Relaxed structures: P42/ncm AuI(001) on Fm-3m YN(100)

5 cells of AuI(001) on 8 of YN(100), with [2-10] along [001]; the film is strained by +2.2% and +2.2% in the plane and −2.0% along its normal. The learned potential PET-MAD placed the film on the substrate, for up to three pairs of terminations. DFT then relaxed up to 6 Å on each side of the interface, with the rest of the substrate held and the rest of the film rigid, and the same atoms of each slab alone.

The interface (30 Au, 30 I, 80 N and 80 Y atoms), relaxed in r2SCAN+rVV10:
220
Lattice="6.9108 6.9108 0 -6.9108 6.9108 0 0 0 57.6" pbc="T T F"
N -0.005 3.452 7.288
N 3.451 3.452 7.288
Y -1.728 5.181 7.251
Y 1.728 5.181 7.251
N -3.46 6.907 7.288
N -0.005 6.907 7.288
N 3.451 6.907 7.288
N 6.906 6.907 7.288
Y -5.183 8.636 7.251
Y -1.728 8.636 7.251
Y 1.728 8.636 7.251
Y 5.183 8.636 7.251
N -0.005 10.363 7.288
N 3.451 10.363 7.288
Y -1.728 12.092 7.251
Y 1.728 12.092 7.251
N 1.723 1.727 9.615
Y -3.452 3.456 9.633
Y 0.003 3.456 9.633
N -1.733 5.182 9.615
N 1.723 5.182 9.615
N 5.178 5.182 9.615
Y -6.907 6.911 9.633
Y -3.452 6.911 9.633
Y 0.003 6.911 9.633
Y 3.459 6.911 9.633
N -1.733 8.638 9.615
N 1.723 8.638 9.615
N 5.178 8.638 9.615
Y -3.452 10.367 9.633
Y 0.003 10.367 9.633
N 1.723 12.093 9.615
N 0 0 12.085
Y -1.728 1.728 12.085
Y 1.728 1.728 12.085
N -3.455 3.455 12.085
N 0 3.455 12.085
N 3.455 3.455 12.085
Y -5.183 5.183 12.085
Y -1.728 5.183 12.085
Y 1.728 5.183 12.085
Y 5.183 5.183 12.085
N -3.455 6.911 12.085
N 0 6.911 12.085
N 3.455 6.911 12.085
Y -1.728 8.639 12.085
Y 1.728 8.639 12.085
N 0 10.366 12.085
Y 0 0 14.529
N -1.728 1.728 14.529
N 1.728 1.728 14.529
Y -3.455 3.455 14.529
Y 0 3.455 14.529
Y 3.455 3.455 14.529
N -5.183 5.183 14.529
N -1.728 5.183 14.529
N 1.728 5.183 14.529
N 5.183 5.183 14.529
Y -3.455 6.911 14.529
Y 0 6.911 14.529
Y 3.455 6.911 14.529
N -1.728 8.639 14.529
N 1.728 8.639 14.529
Y 0 10.366 14.529
N 0 0 16.972
Y -1.728 1.728 16.972
Y 1.728 1.728 16.972
N -3.455 3.455 16.972
N 0 3.455 16.972
N 3.455 3.455 16.972
Y -5.183 5.183 16.972
Y -1.728 5.183 16.972
Y 1.728 5.183 16.972
Y 5.183 5.183 16.972
N -3.455 6.911 16.972
N 0 6.911 16.972
N 3.455 6.911 16.972
Y -1.728 8.639 16.972
Y 1.728 8.639 16.972
N 0 10.366 16.972
Y 0 0 19.415
N -1.728 1.728 19.415
N 1.728 1.728 19.415
Y -3.455 3.455 19.415
Y 0 3.455 19.415
Y 3.455 3.455 19.415
N -5.183 5.183 19.415
N -1.728 5.183 19.415
N 1.728 5.183 19.415
N 5.183 5.183 19.415
Y -3.455 6.911 19.415
Y 0 6.911 19.415
Y 3.455 6.911 19.415
N -1.728 8.639 19.415
N 1.728 8.639 19.415
Y 0 10.366 19.415
N 0 0 21.859
Y -1.728 1.728 21.859
Y 1.728 1.728 21.859
N -3.455 3.455 21.859
N 0 3.455 21.859
N 3.455 3.455 21.859
Y -5.183 5.183 21.859
Y -1.728 5.183 21.859
Y 1.728 5.183 21.859
Y 5.183 5.183 21.859
N -3.455 6.911 21.859
N 0 6.911 21.859
N 3.455 6.911 21.859
Y -1.728 8.639 21.859
Y 1.728 8.639 21.859
N 0 10.366 21.859
Y 0 0 24.302
N -1.728 1.728 24.302
N 1.728 1.728 24.302
Y -3.455 3.455 24.302
Y 0 3.455 24.302
Y 3.455 3.455 24.302
N -5.183 5.183 24.302
N -1.728 5.183 24.302
N 1.728 5.183 24.302
N 5.183 5.183 24.302
Y -3.455 6.911 24.302
Y 0 6.911 24.302
Y 3.455 6.911 24.302
N -1.728 8.639 24.302
N 1.728 8.639 24.302
Y 0 10.366 24.302
Y -1.727 1.726 26.747
Y 1.726 1.727 26.747
Y -5.181 5.186 26.747
Y -1.73 5.186 26.748
Y 1.726 5.183 26.75
Y 5.183 5.183 26.748
N 0.001 -0.001 26.759
N -3.456 3.457 26.77
N 0 3.455 26.767
N 3.454 3.458 26.769
N -3.456 6.914 26.761
N 0.001 6.912 26.776
N 3.453 6.913 26.774
Y -1.73 8.641 26.75
Y 1.729 8.64 26.751
N 0.002 10.365 26.772
N -1.733 1.732 29.079
N 1.727 1.729 29.079
Y -0.009 3.433 29.141
Y -3.443 3.478 29.146
Y 3.45 3.459 29.149
N -1.723 5.184 29.078
N 1.73 5.188 29.082
N 5.184 5.191 29.073
Y -3.467 6.929 29.146
Y -0.019 6.9 29.149
Y 3.474 6.915 29.147
N -1.729 8.639 29.083
N 1.728 8.641 29.081
Y -0.001 10.377 29.146
N 1.726 12.094 29.08
Y 0.008 13.807 29.144
I 2.06 8.804 32.022
I 1.147 4.861 32.099
I -1.863 10.093 32.287
I -0.617 0.876 32.374
I -3.177 5.853 32.365
Au -0.208 4.174 34.333
Au 3.35 9.471 34.34
Au 0.953 1.299 34.428
Au -4.782 5.413 34.384
Au -1.753 6.792 34.367
Au 4.91 6.833 34.4
Au 0.921 8.22 34.428
Au 2.286 5.398 34.476
Au -3.185 9.529 34.504
Au -0.66 11.028 34.45
I -1.884 3.381 36.208
I -0.499 7.534 36.544
I 0.783 11.701 36.538
I 3.65 6.132 36.597
I -4.618 8.855 36.586
I -0.514 0.605 39.166
I 0.868 4.751 39.166
I -3.278 6.133 39.166
I 2.251 8.898 39.166
I -1.896 10.28 39.166
Au -1.196 1.998 41.271
Au 1.564 3.379 41.28
Au -2.583 4.761 41.28
Au 4.332 4.762 41.271
Au 0.186 6.144 41.271
Au -3.96 7.527 41.271
Au 2.946 7.526 41.28
Au -1.2 8.908 41.28
Au 1.568 10.291 41.271
Au 0.182 13.054 41.28
I -1.894 3.372 43.383
I 3.635 6.136 43.383
I -0.512 7.518 43.383
I -4.658 8.9 43.383
I 0.87 11.665 43.383
I -0.507 0.618 46.029
I 0.875 4.764 46.029
I -3.272 6.147 46.029
I 2.257 8.911 46.029
I -1.889 10.293 46.029
Au -0.513 4.067 48.149
Au -4.659 5.449 48.149
Au 5.016 6.832 48.149
Au 0.869 8.214 48.149
Au -3.277 9.596 48.149
Au 0.88 1.301 48.153
Au 2.262 5.447 48.153
Au -1.884 6.829 48.153
Au 3.644 9.594 48.153
Au -0.502 10.976 48.153
I -1.885 3.373 50.281
I 3.643 6.137 50.281
I -0.503 7.519 50.281
I -4.65 8.902 50.281
I 0.879 11.666 50.281

The strained slab of P42/ncm AuI(001) alone (30 Au and 30 I atoms), relaxed in r2SCAN+rVV10:
60
Lattice="6.9108 6.9108 0 -6.9108 6.9108 0 0 0 32" pbc="T T F"
I -0.511 0.603 7.014
I 0.874 4.75 7.014
I -3.273 6.133 7.015
I 2.253 8.897 7.014
I -1.892 10.278 7.01
Au 0.86 1.29 9.136
Au -0.5 4.064 9.134
Au -4.648 5.447 9.135
Au 2.246 5.439 9.135
Au -1.9 6.82 9.136
Au 5.024 6.828 9.135
Au 0.879 8.21 9.134
Au -3.262 9.595 9.135
Au 3.625 9.585 9.135
Au -0.524 10.964 9.136
I -1.893 3.372 11.235
I 3.635 6.135 11.238
I -0.51 7.516 11.238
I -4.656 8.9 11.234
I 0.868 11.664 11.234
I -0.513 0.607 13.89
I 0.869 4.753 13.89
I -3.277 6.135 13.89
I 2.251 8.899 13.89
I -1.895 10.282 13.89
Au -1.196 2 15.995
Au 1.565 3.381 16.004
Au -2.582 4.763 16.004
Au 4.333 4.764 15.995
Au 0.187 6.146 15.995
Au -3.96 7.529 15.995
Au 2.947 7.528 16.004
Au -1.2 8.91 16.004
Au 1.569 10.293 15.995
Au 0.182 13.056 16.004
I -1.893 3.374 18.107
I 3.635 6.138 18.107
I -0.511 7.52 18.107
I -4.658 8.902 18.107
I 0.871 11.667 18.107
I -0.507 0.62 20.752
I 0.875 4.766 20.752
I -3.271 6.149 20.752
I 2.258 8.913 20.752
I -1.889 10.295 20.752
Au 0.88 1.302 22.877
Au -0.512 4.069 22.873
Au 2.263 5.449 22.877
Au -4.659 5.451 22.873
Au -1.884 6.831 22.877
Au 5.016 6.833 22.873
Au 0.87 8.216 22.873
Au -3.276 9.598 22.873
Au 3.645 9.595 22.877
Au -0.502 10.977 22.877
I -1.885 3.375 25.005
I 3.644 6.139 25.005
I -0.503 7.521 25.005
I -4.649 8.903 25.005
I 0.88 11.668 25.005
